Relaxed surfaces of InRbSb4 (C2)

Miller indices refer to the conventional cell with roughly a = 11.9 Å, b = 5.1 Å, c = 7.7 Å, beta = 106.1°. A slab's termination, or an adsorbate's site, needn't be the most stable one. Unless it was free, the lattice is the bulk crystal's, which may come from another functional.

A (001) slab (4 In, 4 Rb and 16 Sb atoms), relaxed in r2SCAN+rVV10 with the first 10 atoms held:
24
Lattice="6.4669 0 0 -2.3637 9.45 0 0 0 30.8361" pbc="T T F"
Sb -0.339 3.581 12.867
Sb 1.712 8.306 12.867
Sb 2.359 1.061 13.065
Sb 4.41 5.786 13.065
Rb 5.709 0.95 15.418
Rb 1.293 5.675 15.418
Sb 3.662 3.303 17.771
Sb -0.753 8.028 17.771
Sb 0.878 3.052 17.969
Sb 2.93 7.777 17.969
Rb 1.201 0.085 8.214
Sb 5.642 2.41 10.318
Sb 1.209 7.164 10.301
Sb 2.858 2.246 10.494
Sb -1.596 6.882 10.478
In 2.052 4.737 11.666
In 4.111 9.414 11.729
In 0.027 5.556 19.117
In 4.525 0.869 19.196
Sb -0.222 9.229 20.331
Sb 4.133 4.368 20.369
Sb 0.386 1.941 20.54
Sb 2.42 6.584 20.513
Rb -0.705 6.557 22.611

A (001) slab (4 In, 4 Rb and 16 Sb atoms), relaxed in r2SCAN+rVV10:
24
Lattice="5.1512 0 0 0 11.8637 0 0 0 30.8361" pbc="T T F"
Rb 4.581 1.088 8.292
Sb 0.665 4.183 10.309
Sb 4.598 7.67 10.338
Sb 3.259 10.133 10.323
Sb 1.975 1.738 10.608
In 2.601 5.98 11.559
In 5.146 11.832 11.788
Sb 4.554 4.229 12.857
Sb 0.64 7.656 12.937
Sb 2.013 10.09 12.883
Sb 3.264 1.762 13.145
Rb 2.002 5.012 15.358
Rb 4.577 10.636 15.478
Sb 0.688 2.022 17.691
Sb 3.215 7.992 17.899
Sb 4.588 5.558 17.953
Sb 1.978 11.419 17.979
In 2.571 3.816 19.048
In 0.025 9.668 19.277
Sb 4.551 2.047 20.228
Sb 0.684 5.515 20.513
Sb 2.022 7.978 20.498
Sb 3.241 11.465 20.528
Rb 2.005 2.697 22.544

A (001) slab (2 In, 2 Rb and 8 Sb atoms), relaxed in r2SCAN+rVV10 with the first 4 atoms held:
12
Lattice="5.1512 0 0 -2.5756 5.9319 0 0 0 28.4831" pbc="T T F"
In 0.002 0 11.684
Sb -0.574 4.194 12.867
Sb 3.238 1.741 13.065
Rb 2.007 4.858 15.418
Rb 4.592 1.052 8.058
Sb 0.655 4.194 10.279
Sb 2.003 1.742 10.481
Sb 0.626 2.118 17.633
Sb -0.612 5.593 17.805
In 2.557 3.824 19.085
Sb -0.579 2.131 20.223
Sb 0.641 5.59 20.342

A (11-2) slab (5 In, 5 Rb and 20 Sb atoms), relaxed in r2SCAN+rVV10 with the first 10 atoms held:
30
Lattice="6.4669 0 0 0.3939 11.386 0 0 0 30.0362" pbc="T T F"
Rb 5.627 1.046 12.445
Sb 6.44 8.773 12.645
In 2.363 7.135 12.789
Sb 2.671 10.805 14.148
Sb 5.944 7.946 15.324
Sb 3.161 8.266 15.339
Rb 3.575 4.613 15.544
Sb 3.994 0.953 15.744
In 6.778 10.701 15.888
Sb 0.225 2.986 17.247
Sb 6.485 3.539 8.04
Sb 0.648 0.935 8.804
Rb 1.62 8.746 9.298
Sb 1.861 5.084 9.476
In 4.166 3.423 9.798
Sb 3.021 0.751 9.982
Sb 4.693 7.251 11.052
Sb 1.44 4.389 12.226
Sb 5.111 4.707 12.256
Sb 3.493 0.126 18.416
Sb 0.701 0.44 18.445
Rb 1.362 8.135 18.703
Sb 1.982 4.459 18.886
In 4.395 2.864 19.056
Sb 4.859 6.39 20.759
Sb 1.513 3.343 21.477
Rb 5.368 0.018 21.734
Sb 5.199 3.701 21.701
In 2.205 6.121 21.876
Sb 6.628 7.889 22.359

A (10-1) slab (4 In, 4 Rb and 16 Sb atoms), relaxed in r2SCAN+rVV10:
24
Lattice="5.1512 0 0 0 12.2546 0 0 0 29.9808" pbc="T T F"
Sb 4.232 6.635 8.077
Sb 0.929 2.616 9.47
Rb 4.417 10.176 9.576
In 2.93 4.656 9.686
Sb 1.533 7.21 9.778
Sb 2.188 0.6 10.982
Sb 4.9 4.022 11.647
In 0.255 12.165 13.05
Sb 3.464 2.087 13.064
Sb 3.473 9.96 13.175
Rb 2.288 5.988 13.394
Sb 4.819 8.184 14.866
Sb 2.244 11.622 15.115
Rb 4.863 1.563 16.587
Sb 0.898 9.847 16.806
Sb 0.889 5.464 16.917
In 2.831 7.642 16.931
Sb 2.324 3.53 18.334
Sb 4.764 6.952 18.999
Sb 4.109 0.342 20.203
In 0.355 2.896 20.295
Rb 1.842 9.63 20.405
Sb 3.505 4.935 20.511
Sb 1.656 0.917 21.904

A (201) slab (8 In, 8 Rb and 32 Sb atoms), relaxed in r2SCAN+rVV10 with the first 22 atoms held:
48
Lattice="10.3023 0 0 -2.5756 11.0022 0 0 0 32.0056" pbc="T T F"
Sb -0.574 6.435 12.287
Sb 4.577 6.435 12.287
Sb -1.913 8.371 13.807
Sb 3.238 8.371 13.807
Rb 2.007 1.033 13.99
Rb 7.158 1.033 13.99
Sb 0.663 4.697 14.172
Sb 5.814 4.697 14.172
Sb 2.001 6.633 15.692
Sb 7.153 6.633 15.692
In 0.002 8.712 16.003
In 5.153 8.712 16.003
Sb 2.001 10.791 16.314
Sb 7.153 10.791 16.314
Sb 3.238 1.725 17.833
Sb 8.39 1.725 17.833
Rb -0.569 5.389 18.016
Rb 4.582 5.389 18.016
Sb -1.913 9.053 18.199
Sb 3.238 9.053 18.199
Sb -0.574 10.989 19.718
Sb 4.577 10.989 19.718
Sb 2.077 2.22 7.972
Sb 6.518 1.694 8.368
In -1.839 10.716 8.721
Sb 3.992 0.702 9.483
Sb 0.71 3.93 9.728
Sb 5.868 4.05 9.852
Rb 7.097 7.634 9.982
Sb 8.286 0.277 10.099
Rb 1.91 8.052 10.115
Sb 9.698 2.169 11.598
Sb 4.569 2.355 11.709
In 2.529 4.384 11.934
In 7.788 4.32 11.993
In 5.15 1.994 20.065
In -0.013 2.097 20.07
Sb 7.045 4.194 20.326
Sb 2.028 4.119 20.411
Rb 1.891 9.113 21.692
Sb 5.597 6.087 21.837
Rb 7.081 9.659 21.986
In 8.672 6.299 22.147
Sb 3.269 2.276 22.194
Sb 8.454 2.527 22.272
Sb 1.611 5.617 22.796
Sb 4.155 4.511 23.736
Sb -0.605 4.29 24.073
